Relaxed structures: amorphous Ge40Sb15Sn15S30

A learned potential made each cell by melting and quenching, and DFT then relaxed it at 0 K.

A cell of the glass, with its volume free (Ge39S29Sb14Sn15), relaxed in r2SCAN+rVV10:
97
Lattice="13.5152 0 0 0 13.5152 0 0 0 13.5152" pbc="T T T"
Ge 7.375 1.686 0.056
Sn 13.257 11.731 0.39
Ge 1.513 2.407 0.483
Sn 1.619 8.55 0.713
Ge 5.305 2.962 0.769
S 9.256 7.312 0.774
S 2.121 11.079 1.01
Ge 1.45 4.802 1.079
Ge 5.724 5.421 1.116
S 5.569 10.04 1.075
S 11.761 0.937 1.411
Ge 10.953 3.092 1.436
Ge 12.468 5.246 1.505
Ge 8.169 5.396 1.51
Sb 9.649 10.836 1.453
Ge 3.971 8.884 2.401
Sb 12.093 9.574 2.425
Ge 8.05 1.339 2.517
Ge 10.02 13.325 2.453
S 4.402 2.144 2.738
Sn 5.35 12.09 2.692
Ge 2.119 1.73 2.767
Sn 7.676 8.897 2.837
Ge 2.405 5.481 3.251
S 9.713 2.819 3.378
Ge 4.893 5.454 3.415
S 1.619 13.186 3.427
Sb 12.025 6.74 3.758
Sb 1.23 7.769 3.761
S 5.33 7.701 3.885
S 3.628 10.564 3.968
Sn 9.075 5.403 4.117
S 7.235 11.085 4.19
Ge 1.541 3.481 4.375
Ge 10.758 12.937 4.839
Sn 6.576 1.675 4.921
Ge 6.606 4.469 4.944
Ge 11.588 10.587 4.969
S 8.561 7.972 5.179
Sb 12.57 3.715 5.256
Sn 5.426 10.026 5.749
Ge 1.088 13.299 5.667
Ge 12.477 0.951 5.819
Sb 4.72 13.071 5.931
S 3.095 3.073 5.97
Ge 10.591 8.51 6.007
Sb 0.495 10.682 6.185
Sb 8.598 0.067 6.386
S 3.127 6.927 6.54
Sn 0.626 7.492 6.749
S 5.975 5.276 6.952
S 9.357 3.744 7.106
S 0.015 4.82 7.268
Sn 2.684 0.979 7.514
Sn 2.68 4.785 7.916
S 6.02 2.094 7.977
Ge 6.335 13.381 7.954
Ge 9.808 1.712 8.115
Ge 10.749 5.841 8.055
S 3.421 10.387 8.123
Sb 9.703 10.313 8.298
Sb 12.425 1.412 8.442
Ge 7.574 4.559 8.391
S 8.558 6.712 8.716
Ge 13.292 10.693 8.814
Sn 3.944 7.948 8.903
Sb 6.972 9.788 9.205
Sb 11.743 8.483 9.255
S 1.357 7.218 9.463
Ge 2.069 10.708 9.879
Ge 12.32 12.678 9.891
S 11.248 4.582 10.018
S 8.98 1.893 10.257
Sb 6.197 12.331 10.344
Sn 6.54 2.908 10.4
Ge 10.045 11.976 10.404
S 1.106 3.353 10.641
S 2.324 12.85 10.739
Ge 8.18 6.641 10.993
S 6.098 5.759 11.075
Sn 0.161 5.757 11.19
Ge 3.324 3.945 11.26
S 3.251 9.541 11.44
Ge 8.446 13.465 11.491
Ge 0.279 13.321 11.748
Ge 9.944 5.12 11.784
Sb 7.592 9.051 11.894
Ge 11.593 8.662 11.971
Ge 13.24 2.208 12.251
S 0.009 9.744 12.251
Ge 9.907 10.376 12.302
S 2.568 5.725 12.733
Sn 3.969 11.662 12.754
S 3.551 2.204 12.89
Sn 4.907 7.338 12.868
Ge 11.206 6.578 13.284
Ge 9.011 3.591 13.502

A cell of the glass, with its volume free (Ge41S31Sb16Sn15), relaxed in r2SCAN+rVV10:
103
Lattice="13.8002 0 0 0 13.8002 0 0 0 13.8002" pbc="T T T"
Ge 4.752 9.403 0.07
Sn 6.424 3.917 0.172
Sn 1.529 11.891 0.25
S 10.96 8.202 0.674
Sn 10.757 2.39 0.824
Sn 0.999 7.72 0.752
Ge 2.878 1.699 0.972
S 7.414 10.955 1.002
S 10.697 12.455 1.007
S 11.24 4.951 1.201
Sn 9.048 6.468 1.266
Ge 2.86 4.085 1.463
Ge 7.049 0.458 1.673
S 8.1 2.514 1.743
S 0.245 10.625 2.03
Ge 8.72 12.528 2.03
S 3.831 11.92 2.057
Ge 5.64 10.264 2.367
S 4.916 4.218 2.47
Sn 5.541 6.764 2.54
S 3.16 7.797 2.834
Ge 10.86 9.137 2.802
Ge 3.65 0.317 3.027
Sb 0.955 4.654 3.228
S 8.656 8.549 3.186
Sn 11.887 11.723 3.175
S 11.073 1.947 3.373
Ge 11.714 4.743 3.505
S 1.536 13.423 3.736
S 9.169 5.228 3.781
Sn 2.104 10.742 3.859
Ge 5.99 0.537 3.969
Ge 12.035 7.335 4.124
S 9.033 12.019 4.186
Sn 8.877 2.743 4.255
Ge 2.63 6.278 4.457
S 13.728 8.778 4.798
Sb 13.541 0.694 5.196
S 3.327 2.23 5.247
Ge 6.266 2.748 5.249
Sb 6.696 12.059 5.227
Ge 1.155 3.027 5.31
Sn 8.299 7.174 5.305
Sb 4.978 5.838 5.73
Ge 1.333 7.567 6.099
S 10.736 7.599 6.124
Sb 5.129 8.794 6.164
S 11.119 3.99 6.397
Sb 10.451 0.234 6.534
S 4.181 12.681 6.716
Sb 1.21 11.036 7.142
Ge 3.23 0.906 7.177
Ge 7.874 13.421 7.257
Ge 1.116 4.222 7.495
Ge 2.838 8.947 7.453
Ge 0.875 0.332 7.647
Ge 6.78 1.814 7.573
Ge 11.181 5.885 7.631
Ge 3.517 4.837 7.772
Ge 10.48 2.48 7.988
S 8.353 9.739 7.984
Sb 13.682 6.589 8.138
Sb 12.731 9.7 8.34
Sb 7.561 5.537 8.557
Ge 6.466 8.467 8.576
Sb 11.308 12.414 8.796
Ge 8.672 11.74 8.932
Ge 0.634 2.354 9.005
Sb 4.525 2.635 8.977
Ge 8.328 3.007 9.056
Sn 5.284 12.518 9.083
Ge 1.363 12.325 9.531
Ge 12.112 2.376 9.774
Ge 3.843 6.185 9.815
Ge 9.808 6.281 9.78
Ge 3.056 8.563 9.908
S 5.047 9.92 9.918
S 10.802 8.165 10.271
S 3.235 13.204 10.436
Sn 0.591 9.874 10.712
Ge 2.362 2.54 10.752
Sb 5.969 4.933 10.801
Ge 0.141 6.004 10.844
Sb 10.754 0.512 11.126
Ge 12.278 4.221 11.345
Ge 2.319 4.956 11.32
Ge 13.308 13.193 11.312
S 6.779 0.327 11.46
Sb 8.291 12.132 11.568
S 10.121 4.971 11.703
Sn 8.515 2.523 11.761
S 13.564 7.809 12.118
S 7.739 8.422 12.088
Ge 6.357 10.222 12.076
Sn 10.048 9.548 12.356
S 13.123 11.267 12.54
Sn 1.085 1.237 12.725
S 13.399 3.319 13.156
S 2.531 9.591 13.334
S 4.674 1.982 13.35
Sb 5.209 6.816 13.37
Ge 5.554 13.574 13.439
Ge 2.735 5.86 13.538

A cell of the glass, with its volume free (Ge39S29Sb14Sn15), relaxed in r2SCAN+rVV10:
97
Lattice="13.4935 0 0 0 13.4935 0 0 0 13.4935" pbc="T T T"
Sn 10.568 5.513 0.35
Ge 1.715 12.213 0.406
Sn 0.861 8.243 0.491
Sn 9.865 9.428 0.741
Sb 5.513 11.166 0.859
Ge 6.074 0.296 1.039
Ge 5.22 5.472 1.002
S 8.313 7.21 0.979
Sb 1.754 1.451 1.105
Sb 12.832 11.396 1.388
S 11.582 7.595 1.551
Ge 2.006 4.29 1.836
S 6.841 4.138 2.003
Ge 3.064 10.89 1.983
Sn 3.032 8.198 2.732
Sb 11.797 1.703 2.827
S 3.843 5.39 2.851
Sb 9.382 0.069 2.969
Ge 6.51 10.114 3.095
Ge 3.147 1.378 3.336
S 10.176 4.673 3.298
S 12.932 13.061 3.297
Ge 6.784 0.688 3.423
S 0.484 4.829 3.472
Sn 7.947 6.022 3.491
S 5.489 8.172 3.529
Sb 9.113 9.893 3.709
Sn 5.283 2.998 3.822
Ge 3.434 12.466 3.828
Sn 11.74 6.601 4.105
S 12.76 9.859 4.671
Sb 5.846 11.992 4.795
S 1.847 1.832 5.158
Ge 9.408 12.103 5.192
Sn 10.679 2.95 5.305
S 2.217 7.658 5.315
Sn 2.164 4.857 5.435
Sb 9.331 7.858 5.718
Ge 2.165 13.164 5.845
Ge 11.531 11.123 6.167
S 7.828 3.964 6.251
Ge 0.461 8.743 6.27
Ge 5.508 4.077 6.42
S 5.976 1.025 6.81
Ge 12.001 5.185 6.753
Sn 3.981 9.244 6.946
S 5.442 6.332 7.051
Ge 7.788 13.021 7.067
Sn 13.455 12.613 7.221
Ge 4.005 0.036 7.511
S 12.756 1.507 7.455
S 0.653 4.713 7.469
S 1.52 10.259 7.526
S 9.467 0.962 7.639
Ge 10.723 9.211 7.58
Ge 12.467 7.464 7.763
Sn 7.838 6.659 8.049
Ge 8.646 2.984 8.156
S 6.587 8.886 8.406
S 10.423 4.37 8.535
S 4.61 11.622 8.591
Ge 4.766 3.601 8.759
Ge 6.797 12.106 9.151
Sb 2.973 1.745 9.318
Ge 0.204 2.33 9.345
Ge 3.163 7.911 9.274
Ge 4.739 5.99 9.543
Ge 6.784 2.686 9.788
Ge 9.915 9.883 9.824
Sb 0.634 7.026 9.862
Sn 12.875 11.888 9.931
S 10.366 12.076 9.937
Ge 7.488 9.987 10.118
Sn 12.197 4.518 10.645
Ge 6.501 0.434 10.707
Ge 7.008 6.345 10.843
S 0.132 0.548 10.945
Ge 4.105 0.351 11.325
Ge 3.753 9.273 11.344
Sb 2.468 11.678 11.332
S 10.519 2.428 11.427
S 10.401 6.502 11.363
Sb 13.397 9.325 11.355
S 2.866 4.666 11.672
Ge 6.96 4.05 11.753
Ge 10.849 8.694 11.752
Ge 6.064 9.57 12.188
Sb 8.083 0.055 12.807
Ge 4.66 3.806 12.819
Sn 12.239 1.235 13.077
Ge 6.441 7.265 13.141
S 13.01 4.278 13.158
Sb 8.859 2.823 13.282
Ge 1.388 5.608 13.304
S 3.402 8.157 13.297
S 11.261 12.302 13.289
Ge 4.144 1.499 13.474

A cell of the glass, with its volume free (Ge41S31Sb16Sn15), relaxed in r2SCAN+rVV10:
103
Lattice="13.7477 0 0 0 13.7477 0 0 0 13.7477" pbc="T T T"
Ge 6.888 9.998 0.042
S 11.221 2.492 0.216
S 5.12 2.803 0.442
S 2.712 12.15 0.401
Sn 5.473 7.666 0.508
Sn 7.572 3.508 0.628
Sn 10.497 5.211 0.622
Sn 0.048 12.319 0.679
Sb 10.626 12.527 0.771
Sn 3.372 4.755 0.895
S 3.488 8.874 1.47
Ge 6.948 13.599 1.459
S 12.809 5.934 1.633
Ge 4.583 0.819 1.735
S 0.494 0.814 1.799
Ge 12.872 8.264 2.081
Ge 7.157 11.235 2.187
S 5.259 6.173 2.492
S 9.369 7.281 2.515
Ge 9.607 11.086 2.762
S 2.32 3.537 2.93
Sn 13.41 3.845 3.037
Ge 6.985 4.748 3.019
Ge 10.781 8.932 3.269
Sb 10.319 2.858 3.439
S 13.487 11.584 3.459
Sn 7.809 1.184 3.641
Sb 1.321 8.022 3.606
Ge 3.485 12.646 3.573
Ge 13.711 0.105 3.863
S 5.315 1.507 4.134
Ge 1.854 10.654 4.121
Ge 5.956 10.274 4.208
Ge 8.658 6.078 4.299
Ge 11.505 0.81 4.68
Ge 5.511 3.687 4.727
Ge 10.158 12.501 4.756
Sb 2.947 4.769 5.04
S 4.466 8.778 5.013
Ge 2.054 0.354 5.127
S 7.88 9.549 5.204
S 5.086 12.146 5.223
Ge 12.903 5.056 5.503
S 8.208 13.374 5.536
Ge 11.348 8.906 5.702
Sb 10.234 4.447 5.813
Ge 7.563 7.432 6.027
Sb 13.63 7.607 6.15
Ge 2.071 2.555 6.319
S 7.023 3.615 6.406
S 1.778 10.582 6.507
Sb 10.908 11.238 6.977
Ge 11.925 1.358 7.065
Sn 4.406 10.307 7.146
Ge 1.452 12.784 7.095
Ge 13.543 3.348 7.248
Sn 5.407 6.062 7.211
Sb 9.842 7.532 7.479
Sn 7.454 11.256 7.656
Ge 12.859 12.927 7.777
Sn 6.61 1.454 7.879
S 3.621 2.093 7.934
S 2.295 5.347 8.057
Sb 9.562 1.116 8.388
S 4.507 8.04 8.688
S 8.513 9.141 8.845
Ge 1.988 7.441 8.941
Sb 3.386 13.077 8.972
S 7.141 5.632 9.148
Sb 12.796 8.139 9.188
Sb 10.454 4.973 9.499
Ge 13.032 4.172 9.596
Sn 2.315 3.417 9.764
S 2.752 10.713 9.786
S 6.983 12.427 9.888
Ge 0.512 10.291 10.176
Sb 10.726 10.905 10.281
Sb 13.007 12.612 10.421
S 12.44 2.077 10.472
S 6.74 2.182 10.513
Ge 10.122 2.57 10.533
Ge 9.084 13.047 10.529
Ge 5.67 8.076 10.668
Ge 6.457 4.325 10.807
S 2.596 0.475 11.001
Sn 8.425 7.58 10.982
S 4.289 4.546 11.349
Ge 1.818 7.062 11.417
Sb 5.079 10.542 11.745
Ge 0.124 5.268 11.758
Sb 11.433 6.622 11.849
Ge 4.121 6.744 12.074
Ge 0.927 9.174 12.309
S 7.431 5.332 12.613
Sn 4.416 13.455 12.63
Ge 9.282 1.906 12.833
Sn 13.334 1.488 12.877
Ge 10.835 10.42 12.924
Ge 8.407 13.271 13.14
S 0.916 3.651 13.161
S 8.925 9.085 13.263
Ge 12.531 8.642 13.401
Ge 2.975 10.041 13.379

A cell of the glass, with its volume free (Ge39S29Sb14Sn15), relaxed in r2SCAN+rVV10:
97
Lattice="13.4901 0 0 0 13.4901 0 0 0 13.4901" pbc="T T T"
Ge 7.131 2.135 0.225
S 3.398 7.19 0.325
S 13.343 5.677 0.454
Sb 11.106 8.391 0.501
S 7.912 7.334 0.563
Ge 10.849 2.112 0.824
Sn 3.488 3.16 0.839
Ge 4.261 9.484 0.762
Sn 0.114 0.797 1.059
S 13.401 8.875 1.274
Ge 8.868 0.79 1.499
S 5.238 1.487 1.511
S 7.436 10.719 1.542
Ge 9.457 11.853 1.665
Ge 8.785 5.577 1.902
S 6.704 4.459 2.119
Sn 13.393 11.335 2.169
Ge 7.979 8.662 2.435
Sn 3.623 5.764 2.48
Ge 4.854 12.053 2.615
S 1.978 2.657 2.935
S 2.642 12.545 2.996
Ge 10.356 8.663 3.121
Sb 11.976 4.148 3.304
S 2.606 8.781 3.445
Ge 10.953 11.044 3.388
Ge 1.141 4.779 3.513
Ge 8.154 1.228 3.843
Sb 5.958 7.641 3.798
S 12.909 0.227 3.976
Ge 4.549 9.881 3.957
Ge 7.02 3.418 4.107
Ge 6.396 13.059 4.337
Ge 0.8 9.86 4.366
Sn 1.817 0.698 4.722
S 13.45 7.813 4.912
Ge 12.101 2.07 5.001
Ge 11.212 7.897 5.336
Sb 8.678 5.1 5.411
Sb 7.729 10.988 5.449
Ge 11.369 5.454 5.544
Ge 10.174 11.978 5.522
Ge 9.925 0.977 5.554
Sb 4.669 3.174 5.657
Sb 1.923 4.547 6.13
Sb 4.631 0.312 6.183
Ge 7.114 7.162 6.175
Sb 4.076 9.807 6.635
Ge 1.496 10.531 6.725
Sb 0.379 2.377 7.055
S 5.319 6.25 7.296
Ge 11.248 11.04 7.521
S 1.204 12.587 7.469
Sn 2.621 7.282 7.629
Ge 10.852 8.58 7.783
Ge 6.576 0.566 7.937
Ge 5.879 4.115 7.889
Ge 8.356 4.247 7.925
Sn 11.831 4.183 7.923
Ge 7.394 11.8 7.94
Sb 9.018 1.698 8.003
Ge 8.201 8.56 7.991
S 0.573 9.018 8.132
Sb 5.854 9.867 8.806
Ge 12.73 12.541 8.821
S 13.259 5.916 9.077
S 2.643 3.134 9.429
Sb 9.506 11.507 9.514
Ge 9.315 5.555 9.865
Ge 4.83 3.121 10.002
S 7.889 7.326 9.967
Ge 5.583 0.74 10.142
S 3.433 7.042 10.105
S 3.694 12.98 10.171
Ge 9.568 0.543 10.404
Sn 0.025 10.266 10.359
Ge 11.618 6.45 10.509
Sn 1.351 0.909 10.567
S 11.338 8.666 10.719
Sn 3.198 10.254 10.782
S 12.583 3.118 11.19
Sn 2.225 4.986 11.213
S 8.531 4.147 11.456
Sn 5.599 6.911 11.781
Ge 11.346 1.329 12.022
S 4.738 4.143 12.008
Sb 7.367 13.456 11.977
S 5.37 9.614 12.129
Sn 8.15 10.343 12.149
S 12.852 13.159 12.261
Ge 11.877 4.947 12.463
Sn 0.98 7.726 12.718
S 2.387 1.232 13.037
S 2.544 10.796 13.296
S 10.556 10.858 13.343
Sn 4.424 12.895 13.362
Ge 9.762 4.224 13.464

A cell of the glass, with its volume free (Ge41S31Sb16Sn15), relaxed in r2SCAN+rVV10:
103
Lattice="13.8027 0 0 0 13.8027 0 0 0 13.8027" pbc="T T T"
Sb 4.015 13.376 0.024
S 9.662 5.161 0.108
Sn 7.501 10.665 0.402
Ge 11.885 8.094 0.46
Ge 1.61 0.572 0.741
Sb 2.581 6.608 1.031
Sb 7.806 2.299 1.125
Sb 13.545 6.063 1.117
Sb 10.816 11.995 1.119
S 5.301 9.465 1.34
Ge 3.949 3.386 1.47
Ge 5.299 1.335 1.681
Sb 1.05 2.925 1.917
Sb 6.379 4.898 1.883
S 8.375 7.901 2.042
Ge 12.397 9.941 1.969
Ge 1.019 10.37 1.99
Ge 12.273 2.204 2.055
Ge 0.789 12.788 2.529
Ge 10.389 7.035 2.561
Ge 12.253 13.594 2.64
S 7.148 12.458 2.742
Ge 3.869 5.087 3.283
Sn 8.843 0.653 3.413
Sn 4.75 11.73 3.484
Ge 13.788 6.95 3.668
Sb 2.187 8.579 3.658
Ge 11.529 3.454 4.037
Sn 5.516 7.282 3.997
Ge 9.8 5.144 4.07
Ge 5.129 1.511 4.249
Ge 7.47 4.305 4.239
Sb 11.789 8.695 4.218
Sn 8.47 10.681 4.268
Ge 1.338 2.898 4.53
S 1.703 12.982 4.623
S 7.258 2.095 4.999
S 6.067 10.116 5.089
Ge 11.907 13.769 5.078
Ge 0.343 0.844 5.392
Sb 13.46 4.804 5.369
S 10.756 1.893 5.545
Sb 3.71 3.449 5.513
S 4.986 13.469 5.519
S 6.388 5.526 5.759
S 8.839 7.877 6.002
Ge 10.499 6.236 6.234
Sn 1.027 9.196 6.34
S 8.531 12.309 6.412
S 2.059 6.66 6.713
Sb 12.309 11.672 6.802
Sn 4.527 7.932 6.89
Sn 6.156 11.518 7.319
S 9.422 4.442 7.356
S 3.236 10.109 7.375
S 0.343 1.29 7.616
Sn 3.375 0.675 7.862
Ge 9.017 9.033 7.897
Sn 12.239 7.94 8.009
Ge 9.909 11.354 7.959
S 6.871 9.246 8.457
S 9.734 1.225 8.603
Ge 11.017 3.214 8.731
S 6.372 3.427 8.685
Ge 1.499 5.771 8.715
Ge 13.595 13.155 8.703
S 13.07 5.784 9.208
Sn 8.151 5.647 9.261
S 1.93 12.722 9.314
Sb 2.375 3.339 9.414
S 10.077 7.715 9.428
Ge 4.689 4.625 9.547
Ge 4.595 7.124 9.464
S 13.738 9.676 9.788
Sn 2.486 10.192 9.909
S 4.995 0.126 9.957
Ge 9.084 11.948 10.247
Sn 7.181 1.593 10.33
S 2.432 7.098 10.304
Ge 10.215 0.298 10.595
S 9.693 3.962 10.679
Ge 6.518 11.412 10.807
Ge 12.653 13.761 10.938
Ge 3.857 1.31 11.64
S 10.29 10.54 11.558
Ge 13.324 5.775 11.684
Ge 5.42 7.959 11.719
Ge 1.075 3.685 11.806
S 7.259 9.237 11.803
Ge 4.961 4.589 11.936
Sn 13.638 8.666 12.158
S 5.817 2.55 12.384
Ge 11.15 4.522 12.385
S 6.528 6.124 12.504
Sb 12.354 11.531 12.477
Ge 0.033 1.448 12.602
S 6.696 12.627 12.799
Sb 9.597 0.666 13.22
Sb 1.936 10.476 13.241
Ge 2.944 4.466 13.276
Sn 9.258 7.655 13.407
Ge 11.659 2.319 13.5
Ge 3.885 8.704 13.593
